Relaxed structures: P41212 Ti5Si4(001) on Pm-3n Mo3Si(100)

1 cell of Ti5Si4(001) on 2 of Mo3Si(100), with [010] along [011]; the film is strained by +3.4% and +3.4% in the plane and −1.4% along its normal. The learned potential PET-MAD placed the film on the substrate, for up to three pairs of terminations. DFT then relaxed up to 6 Å on each side of the interface, with the rest of the substrate held and the rest of the film rigid, and the same atoms of each slab alone.

The interface (30 Mo, 26 Si and 20 Ti atoms), relaxed in r2SCAN+rVV10:
76
Lattice="4.8845 4.8845 0 -4.8845 4.8845 0 0 0 36" pbc="T T F"
Si 2.441 2.441 6.558
Si 2.441 7.326 6.558
Mo -3.616 4.878 6.673
Mo -1.266 4.885 6.676
Mo 1.268 4.878 6.673
Mo 3.619 4.885 6.676
Mo 0 2.441 7.494
Mo 0 7.326 7.494
Si 0.002 0.002 8.921
Mo -2.441 3.661 8.931
Mo 2.443 3.661 8.931
Si 0.002 4.886 8.921
Mo -2.441 6.11 8.932
Mo 2.443 6.11 8.932
Mo 0.001 2.442 10.061
Mo 0.001 7.326 10.061
Si -2.442 2.442 11.312
Si 2.442 2.442 11.312
Mo -3.663 4.884 11.312
Mo -1.221 4.884 11.312
Mo 1.221 4.884 11.312
Mo 3.663 4.884 11.312
Mo 0.022 2.442 12.58
Mo -0.021 7.327 12.576
Mo -2.443 3.658 13.662
Mo 2.441 3.662 13.701
Mo -2.44 6.105 13.707
Mo 2.443 6.112 13.652
Si -4.879 4.883 13.763
Si -0.002 4.88 13.762
Mo 0.006 2.437 15.132
Mo -0.009 7.321 15.116
Si 2.441 2.45 15.906
Si 2.432 7.32 15.87
Mo -3.678 4.754 16.22
Mo -1.199 4.759 16.21
Mo 1.193 5.004 16.173
Mo 3.695 5.004 16.164
Mo 0.815 2.414 17.719
Mo -0.789 7.3 17.701
Ti -2.349 2.473 18.29
Si 2.452 4.412 18.336
Si -2.417 5.304 18.479
Ti 4.871 4.897 19.009
Ti 0.048 4.887 19.067
Si 0.509 7.318 19.837
Si -0.406 2.432 19.918
Ti 2.469 2.476 20.19
Ti 2.473 5.631 20.641
Ti -2.411 3.938 20.996
Si -0.458 8.863 21.41
Si 0.486 3.969 21.576
Ti 0.11 6.4 22.149
Ti 0.062 1.48 22.206
Si -2.38 5.954 22.674
Si 2.503 6.924 22.887
Ti 2.509 3.993 23.243
Ti 0.783 8.868 23.655
Ti -0.92 3.996 24.032
Si -0.902 6.904 24.405
Si -0.914 1.098 24.609
Ti -3.365 6.368 25.073
Ti 1.488 6.413 25.182
Si 1.094 3.983 25.684
Si -2.831 3.998 25.891
Ti -0.881 8.801 26.234
Ti -0.889 5.684 26.653
Ti -0.847 2.513 27.076
Si 1.94 2.464 27.37
Si 1.103 7.369 27.53
Ti 1.6 4.918 28.101
Ti -3.235 4.984 28.208
Si 4.065 5.239 28.694
Ti -1.014 7.445 28.909
Si -0.785 4.593 29.021
Ti 0.591 2.465 29.48

The strained slab of P41212 Ti5Si4(001) alone (16 Si and 20 Ti atoms), relaxed in r2SCAN+rVV10:
36
Lattice="4.8845 4.8845 0 -4.8845 4.8845 0 0 0 25.6" pbc="T T F"
Si 2.497 4.749 7.117
Ti -2.361 2.508 7.292
Si -2.377 5.09 7.617
Ti -0.002 0.084 7.98
Ti 0.122 4.925 8.043
Si 0.436 7.367 8.679
Si -0.312 2.479 8.775
Ti 2.457 2.5 9.051
Ti 2.481 5.712 9.562
Ti -2.358 3.85 10.051
Si -0.481 8.864 10.306
Si 0.511 3.963 10.474
Ti 0.105 6.394 11.038
Ti 0.06 1.472 11.102
Si -2.382 5.987 11.562
Si 2.499 6.88 11.826
Ti 2.505 3.978 12.151
Ti 0.787 8.858 12.563
Ti -0.916 3.986 12.939
Si -0.899 6.894 13.313
Si -0.91 1.088 13.517
Ti -3.362 6.358 13.98
Ti 1.492 6.403 14.089
Si 1.098 3.973 14.591
Si -2.827 3.988 14.799
Ti -0.877 8.791 15.141
Ti -0.886 5.674 15.56
Ti -0.843 2.503 15.983
Si 1.943 2.454 16.278
Si 1.107 7.359 16.437
Ti 1.603 4.908 17.008
Ti -3.232 4.974 17.115
Si 4.068 5.229 17.602
Ti -1.01 7.435 17.816
Si -0.782 4.582 17.928
Ti 0.594 2.455 18.387

The interface (30 Mo, 26 Si and 20 Ti atoms), relaxed in r2SCAN+rVV10:
76
Lattice="4.8845 4.8845 0 -4.8845 4.8845 0 0 0 35.84" pbc="T T F"
Si 2.441 2.441 6.68
Si 2.441 7.326 6.68
Mo -3.616 4.878 6.795
Mo -1.266 4.885 6.798
Mo 1.268 4.878 6.795
Mo 3.619 4.885 6.798
Mo 0 2.441 7.615
Mo 0 7.326 7.615
Si 0.002 0.002 9.043
Si 0.002 4.886 9.043
Mo -2.441 3.661 9.053
Mo 2.443 3.661 9.053
Mo -2.441 6.11 9.054
Mo 2.443 6.11 9.054
Mo 0.001 2.442 10.183
Mo 0.001 7.326 10.183
Si -2.442 2.442 11.434
Si 2.442 2.442 11.434
Mo -3.663 4.884 11.434
Mo -1.221 4.884 11.434
Mo 1.221 4.884 11.434
Mo 3.663 4.884 11.434
Mo 0.001 2.444 12.641
Mo 0.002 7.325 12.666
Mo -2.431 3.652 13.849
Mo 2.445 3.655 13.847
Mo -2.441 6.117 13.842
Mo 2.45 6.118 13.849
Si -4.881 4.883 13.879
Si 0.01 4.899 13.882
Mo 0.012 2.449 15.08
Mo 0.015 7.335 15.133
Si -2.426 2.43 16.216
Si -2.406 7.302 16.185
Mo -3.673 4.841 16.317
Mo 3.676 4.834 16.319
Mo -1.197 4.877 16.305
Mo 1.211 4.879 16.327
Mo 0.002 2.369 17.521
Mo 0.173 7.377 17.7
Si -2.509 6.003 18.397
Ti -2.258 3.631 18.537
Ti 2.358 3.566 18.486
Si 2.409 6.01 18.471
Ti -0.054 0.074 19.198
Ti -0.025 5.125 19.241
Si 0.227 2.718 19.966
Si -0.703 7.561 20.096
Ti 1.984 7.406 20.744
Ti 2.197 4.47 20.887
Ti -2.703 6.112 21.217
Si -0.705 1.137 21.586
Si 0.081 6.008 21.812
Ti -0.268 3.577 22.296
Ti -0.267 8.504 22.43
Si -2.728 4.082 22.937
Si 2.153 3.114 23.095
Ti 2.182 6.036 23.479
Ti 0.447 1.157 23.867
Ti -1.252 6.028 24.247
Si -1.238 3.122 24.598
Si 3.637 4.035 24.828
Ti 1.188 8.542 25.315
Ti 1.151 3.628 25.373
Si 0.741 6.053 25.934
Si -3.15 6.037 26.091
Ti -1.237 1.262 26.399
Ti -1.232 4.336 26.83
Ti -1.216 7.515 27.341
Si 1.595 7.551 27.642
Si 0.832 2.663 27.717
Ti 1.174 5.092 28.331
Ti -3.627 5.055 28.4
Si 3.651 4.888 28.774
Ti -1.245 2.59 29.084
Si -1.216 5.279 29.206

The strained slab of P41212 Ti5Si4(001) alone (16 Si and 20 Ti atoms), relaxed in r2SCAN+rVV10:
36
Lattice="4.8845 4.8845 0 -4.8845 4.8845 0 0 0 25.6" pbc="T T F"
Ti 0.792 7.55 7.186
Si 2.124 5.402 7.615
Ti 2.345 2.578 7.795
Si -2.72 4.785 7.935
Ti 4.543 5.023 8.462
Ti -0.266 5.068 8.572
Si 0.234 2.617 9.162
Si -0.579 7.529 9.299
Ti 2.151 7.518 9.581
Ti 2.208 4.298 10.025
Ti -2.63 6.093 10.462
Si -0.744 1.123 10.787
Si 0.245 6.023 10.998
Ti -0.167 3.585 11.503
Ti -0.21 8.514 11.607
Si -2.655 4.025 12.071
Si 2.23 3.09 12.289
Ti 2.254 6.009 12.659
Ti 0.519 1.13 13.047
Ti -1.18 6.002 13.427
Si -1.166 3.095 13.778
Si 3.709 4.008 14.007
Ti -3.625 3.631 14.495
Ti 1.223 3.602 14.553
Si 0.813 6.027 15.114
Si -3.078 6.011 15.27
Ti -1.165 1.235 15.579
Ti -1.16 4.309 16.01
Ti -1.144 7.488 16.521
Si 1.666 7.524 16.822
Si 0.904 2.636 16.897
Ti 1.246 5.066 17.51
Ti -3.555 5.029 17.58
Si 3.724 4.861 17.953
Ti -1.173 2.563 18.264
Si -1.144 5.252 18.386

The interface (30 Mo, 26 Si and 20 Ti atoms), relaxed in r2SCAN+rVV10:
76
Lattice="4.8845 4.8845 0 -4.8845 4.8845 0 0 0 36" pbc="T T F"
Si 2.441 2.441 6.566
Si 2.441 7.326 6.566
Mo -3.616 4.878 6.681
Mo -1.266 4.885 6.684
Mo 1.268 4.878 6.681
Mo 3.619 4.885 6.684
Mo 0 2.441 7.502
Mo 0 7.326 7.502
Si 0.002 0.002 8.929
Mo -2.441 3.661 8.939
Mo 2.443 3.661 8.939
Si 0.002 4.886 8.929
Mo -2.441 6.11 8.94
Mo 2.443 6.11 8.94
Mo 0.001 2.442 10.07
Mo 0.001 7.326 10.07
Si -2.442 2.442 11.32
Si 2.442 2.442 11.32
Mo -3.663 4.884 11.32
Mo -1.221 4.884 11.32
Mo 1.221 4.884 11.32
Mo 3.663 4.884 11.32
Mo 0.007 2.438 12.536
Mo -0.006 7.336 12.518
Mo -2.457 3.637 13.701
Si -0.015 4.885 13.722
Mo -2.46 6.138 13.744
Mo 2.439 3.633 13.776
Si 4.842 4.892 13.771
Mo 2.445 6.127 13.75
Mo -0.004 2.449 15.012
Mo -0.055 7.336 14.976
Mo -3.7 4.895 16.043
Mo -1.257 4.872 16.054
Mo 1.286 4.901 16.067
Si 2.406 7.343 16.119
Si 2.354 2.416 16.403
Mo 3.691 4.919 16.473
Mo -0.196 7.268 17.423
Mo -0.059 2.409 17.541
Si 0.121 4.933 18.208
Ti -2.579 5.3 18.501
Ti 2.205 6.719 18.648
Ti 2.355 3.591 18.995
Si 0.323 8.497 19.487
Si -0.768 3.563 19.849
Ti -0.273 1.11 20.052
Ti -0.297 6.11 20.349
Si -2.736 6.582 20.836
Si 2.178 5.536 20.939
Ti -2.767 3.568 21.403
Ti -1.012 8.502 21.729
Ti 0.707 3.621 22.162
Si 0.671 0.686 22.482
Si 0.686 6.501 22.721
Ti -1.771 6.127 23.196
Ti 3.165 6.073 23.26
Si -1.337 3.635 23.783
Si 2.598 3.63 23.98
Ti 0.658 8.549 24.354
Ti 0.662 1.938 24.736
Ti 0.641 5.099 25.134
Si -2.241 5.131 25.498
Si 3.532 5.125 25.667
Ti -1.736 2.684 26.207
Ti -1.775 7.514 26.282
Si 0.663 7.115 26.81
Si 0.652 3.206 26.988
Ti -4.155 5.131 27.235
Ti -1.001 5.142 27.78
Ti 2.164 5.186 28
Si -2.783 3.177 28.565
Si 2.092 2.185 28.662
Ti -0.386 7.615 29.115
Ti -0.418 2.648 29.195
Si 4.269 5.131 29.472

The strained slab of P41212 Ti5Si4(001) alone (16 Si and 20 Ti atoms), relaxed in r2SCAN+rVV10:
36
Lattice="4.8845 4.8845 0 -4.8845 4.8845 0 0 0 25.6" pbc="T T F"
Si 0.02 5.056 7.077
Ti -2.567 4.909 7.749
Ti 2.108 6.755 7.806
Si 0.251 8.405 8.426
Ti 1.976 3.779 8.479
Si -0.682 3.437 8.71
Ti -0.325 0.995 9.236
Ti -0.306 5.985 9.434
Si -2.744 6.443 9.841
Si 2.177 5.634 10.088
Ti -2.686 3.559 10.409
Ti -1.062 8.45 10.749
Ti 0.689 3.563 11.192
Si -4.223 5.503 11.558
Si 0.68 6.49 11.802
Ti -1.767 6.077 12.253
Ti 3.177 6.045 12.353
Si -1.325 3.6 12.851
Si 2.609 3.595 13.047
Ti 0.669 8.514 13.422
Ti 0.673 1.902 13.803
Ti 0.653 5.063 14.202
Si -2.23 5.095 14.565
Si 3.544 5.089 14.735
Ti -1.724 2.648 15.274
Ti -1.764 7.478 15.35
Si 0.675 7.08 15.877
Si 0.664 3.171 16.055
Ti -4.144 5.095 16.302
Ti -0.99 5.106 16.847
Ti 2.176 5.15 17.067
Si -2.772 3.142 17.633
Si 2.103 2.149 17.729
Ti -0.375 7.58 18.182
Ti -0.407 2.612 18.262
Si 4.28 5.095 18.539
